Relaxed structures: Pbca ZnSb(001) on R-3m SnSb2Te4(0001)

2 cells of ZnSb(001) on 6 of SnSb2Te4(0001), with [010] along [10-10]; the film is strained by +4.9% and −2.4% in the plane and −0.9% along its normal. The learned potential PET-MAD placed the film on the substrate, for up to three pairs of terminations. DFT then relaxed up to 6 Å on each side of the interface, with the rest of the substrate held and the rest of the film rigid, and the same atoms of each slab alone.

The interface (72 Sb, 12 Sn, 48 Te and 48 Zn atoms), relaxed in r2SCAN+rVV10:
180
Lattice="0 7.5049 0 -12.9988 0 0 0 0 64" pbc="T T F"
Te -10.831 1.255 7.155
Te -6.498 1.255 7.155
Te -2.165 1.255 7.155
Te -12.997 5.007 7.155
Te -8.664 5.007 7.155
Te -4.331 5.007 7.155
Sb -12.995 0.007 8.82
Sb -8.662 0.007 8.82
Sb -4.329 0.007 8.82
Sb -10.828 3.759 8.82
Sb -6.495 3.759 8.82
Sb -2.162 3.759 8.82
Te -8.668 2.504 10.804
Te -4.335 2.504 10.804
Te -0.002 2.504 10.804
Te -10.834 6.256 10.804
Te -6.501 6.256 10.804
Te -2.168 6.256 10.804
Sn -10.832 1.251 12.677
Sn -6.499 1.251 12.677
Sn -2.167 1.251 12.677
Sn -8.666 5.003 12.677
Sn -4.333 5.003 12.677
Sn 0 5.003 12.677
Te -8.666 0 14.558
Te -4.333 0 14.558
Te 0 0 14.558
Te -10.832 3.752 14.558
Te -6.499 3.752 14.558
Te -2.167 3.752 14.558
Sb -8.666 2.502 16.533
Sb -4.333 2.502 16.533
Sb 0 2.502 16.533
Sb -10.832 6.254 16.533
Sb -6.499 6.254 16.533
Sb -2.167 6.254 16.533
Te -10.832 1.251 18.19
Te -6.499 1.251 18.19
Te -2.167 1.251 18.19
Te -8.666 5.003 18.19
Te -4.333 5.003 18.19
Te 0 5.003 18.19
Te -8.666 0 21.267
Te -4.333 0 21.267
Te 0 0 21.267
Te -10.832 3.752 21.267
Te -6.499 3.752 21.267
Te -2.167 3.752 21.267
Sb -8.666 2.502 22.924
Sb -4.333 2.502 22.924
Sb 0 2.502 22.924
Sb -10.832 6.254 22.924
Sb -6.499 6.254 22.924
Sb -2.167 6.254 22.924
Te -10.832 1.251 24.899
Te -6.499 1.251 24.899
Te -2.167 1.251 24.899
Te -8.666 5.003 24.899
Te -4.333 5.003 24.899
Te 0 5.003 24.899
Sn -8.666 0 26.78
Sn -4.333 0 26.78
Sn 0 0 26.78
Sn -10.832 3.752 26.78
Sn -6.499 3.752 26.78
Sn -2.167 3.752 26.78
Te -0.016 2.541 28.628
Te -2.151 6.293 28.628
Te -8.613 2.504 28.651
Te -4.327 2.513 28.697
Te -10.84 6.266 28.697
Te -6.553 6.256 28.652
Sb -10.911 1.296 30.629
Sb -6.536 1.403 30.553
Sb -4.256 5.047 30.629
Sb -8.632 5.156 30.553
Sb -2.16 1.246 30.716
Sb -0.007 4.998 30.716
Te -8.771 0.03 32.234
Te -6.397 3.782 32.233
Te -12.938 0.054 32.337
Te -2.228 3.807 32.337
Te -10.958 3.724 32.461
Te -4.209 7.476 32.459
Sb -8.324 2.397 34.923
Zn -12.279 3.629 34.949
Sb -6.848 6.15 34.923
Zn -2.893 7.381 34.949
Sb -1.605 2.134 35.07
Sb -0.569 5.886 35.07
Zn -9.196 0.038 35.451
Zn -5.977 3.791 35.453
Sb -3.577 3.473 36.602
Sb -11.596 7.225 36.601
Sb -10.178 3.525 36.722
Sb -4.995 7.278 36.721
Zn -6.574 1.849 36.976
Zn -12.852 1.967 37.045
Zn -8.6 5.603 36.975
Zn -2.32 5.718 37.045
Zn -9.529 2.049 38.795
Zn -3.056 2.062 38.755
Zn -12.119 5.812 38.752
Zn -5.646 5.799 38.792
Sb -6.901 3.488 39.031
Sb -8.273 7.242 39.03
Sb -0.392 3.527 39.07
Sb -1.783 7.281 39.069
Sb -11.508 2.213 40.708
Sb -5.009 2.213 40.708
Sb -10.166 5.967 40.707
Sb -3.666 5.967 40.707
Zn -8.979 3.621 40.9
Zn -2.479 3.621 40.9
Zn -12.696 7.369 40.897
Zn -6.197 7.369 40.897
Zn -12.227 3.62 42.834
Zn -5.728 3.62 42.834
Zn -9.444 7.37 42.834
Zn -2.945 7.37 42.834
Sb -8.261 2.216 43.027
Sb -1.761 2.216 43.027
Sb -6.91 5.968 43.03
Sb -0.411 5.968 43.03
Sb -10.166 3.458 44.717
Sb -3.666 3.458 44.717
Sb -11.506 7.214 44.721
Sb -5.006 7.214 44.721
Zn -12.694 2.056 44.907
Zn -6.195 2.056 44.907
Zn -8.979 5.805 44.91
Zn -2.48 5.805 44.91
Zn -9.439 2.062 46.849
Zn -2.94 2.062 46.849
Zn -12.235 5.806 46.843
Zn -5.736 5.806 46.843
Sb -6.912 3.456 47.039
Sb -0.412 3.456 47.039
Sb -8.264 7.213 47.037
Sb -1.764 7.213 47.037
Sb -11.508 2.213 48.73
Sb -5.009 2.213 48.73
Sb -10.166 5.967 48.728
Sb -3.666 5.967 48.728
Zn -8.979 3.621 48.922
Zn -2.479 3.621 48.922
Zn -12.696 7.369 48.918
Zn -6.197 7.369 48.918
Zn -12.227 3.62 50.856
Zn -5.728 3.62 50.856
Zn -9.444 7.37 50.855
Zn -2.945 7.37 50.855
Sb -8.261 2.216 51.048
Sb -1.761 2.216 51.048
Sb -6.91 5.968 51.052
Sb -0.411 5.968 51.052
Sb -10.197 3.465 52.727
Sb -3.697 3.465 52.727
Sb -11.472 7.22 52.728
Sb -4.973 7.22 52.728
Zn -12.816 2.004 52.952
Zn -6.317 2.004 52.952
Zn -8.854 5.752 52.955
Zn -2.355 5.752 52.955
Zn -10.038 1.645 54.681
Zn -3.539 1.645 54.681
Zn -11.672 5.416 54.686
Zn -5.173 5.416 54.686
Sb -6.87 3.476 55.037
Sb -0.371 3.476 55.037
Sb -8.317 7.229 55.04
Sb -1.817 7.229 55.04
Zn -9.403 3.81 55.828
Zn -2.903 3.81 55.828
Zn -12.294 0.059 55.866
Zn -5.795 0.059 55.866
Sb -11.534 2.315 56.862
Sb -5.035 2.315 56.862
Sb -10.152 6.061 56.858
Sb -3.653 6.061 56.858

The strained slab of Pbca ZnSb(001) alone (48 Sb and 48 Zn atoms), relaxed in r2SCAN+rVV10:
96
Lattice="0 7.5049 0 -12.9988 0 0 0 0 35.84" pbc="T T F"
Sb -8.331 2.38 6.936
Sb -1.834 2.377 6.939
Sb -6.854 6.125 6.942
Sb -0.355 6.128 6.939
Zn -9.028 0.093 7.883
Zn -2.523 0.096 7.908
Zn -12.662 3.845 7.9
Zn -6.168 3.849 7.926
Sb -10.128 3.577 8.77
Sb -3.625 3.581 8.774
Sb -11.558 7.333 8.769
Sb -5.062 7.337 8.773
Zn -6.831 1.729 9.107
Zn -0.317 1.735 9.104
Zn -8.383 5.494 9.102
Zn -1.867 5.487 9.105
Zn -9.587 2.086 10.822
Zn -3.087 2.087 10.824
Zn -12.091 5.837 10.82
Zn -5.592 5.838 10.822
Sb -6.936 3.563 11.092
Sb -0.437 3.561 11.092
Sb -8.242 7.313 11.091
Sb -1.744 7.315 11.091
Sb -10.168 6.033 12.749
Sb -3.668 6.033 12.749
Sb -11.51 2.279 12.75
Sb -5.011 2.279 12.75
Zn -8.981 3.687 12.943
Zn -2.481 3.687 12.943
Zn -12.698 7.436 12.939
Zn -6.199 7.436 12.939
Zn -12.229 3.686 14.876
Zn -5.73 3.686 14.876
Zn -9.447 7.437 14.876
Zn -2.947 7.437 14.876
Sb -8.263 2.282 15.069
Sb -1.763 2.282 15.069
Sb -6.912 6.035 15.072
Sb -0.413 6.035 15.072
Sb -10.168 3.524 16.759
Sb -3.668 3.524 16.759
Sb -11.508 7.281 16.763
Sb -5.008 7.281 16.763
Zn -12.696 2.122 16.95
Zn -6.197 2.122 16.95
Zn -8.982 5.872 16.952
Zn -2.482 5.872 16.952
Zn -9.441 2.128 18.891
Zn -2.942 2.128 18.891
Zn -12.237 5.873 18.885
Zn -5.738 5.873 18.885
Sb -6.914 3.522 19.081
Sb -0.414 3.522 19.081
Sb -8.266 7.279 19.079
Sb -1.767 7.279 19.079
Sb -11.51 2.279 20.772
Sb -5.011 2.279 20.772
Sb -10.168 6.033 20.771
Sb -3.668 6.033 20.771
Zn -8.981 3.687 20.964
Zn -2.481 3.687 20.964
Zn -12.698 7.436 20.961
Zn -6.199 7.436 20.961
Zn -12.229 3.686 22.898
Zn -5.73 3.686 22.898
Zn -9.447 7.437 22.898
Zn -2.947 7.437 22.898
Sb -8.263 2.282 23.091
Sb -1.763 2.282 23.091
Sb -6.912 6.035 23.094
Sb -0.413 6.035 23.094
Sb -10.199 3.531 24.769
Sb -3.699 3.531 24.769
Sb -11.474 7.286 24.771
Sb -4.975 7.286 24.771
Zn -12.818 2.07 24.995
Zn -6.319 2.07 24.995
Zn -8.856 5.818 24.997
Zn -2.357 5.818 24.997
Zn -10.04 1.711 26.723
Zn -3.541 1.711 26.723
Zn -11.674 5.483 26.728
Zn -5.175 5.483 26.728
Sb -6.872 3.543 27.079
Sb -0.373 3.543 27.079
Sb -8.319 7.295 27.082
Sb -1.82 7.295 27.082
Zn -12.296 0.126 27.908
Zn -5.797 0.126 27.908
Zn -9.405 3.876 27.87
Zn -2.905 3.876 27.87
Sb -11.536 2.382 28.905
Sb -5.037 2.382 28.905
Sb -10.155 6.127 28.901
Sb -3.655 6.127 28.901
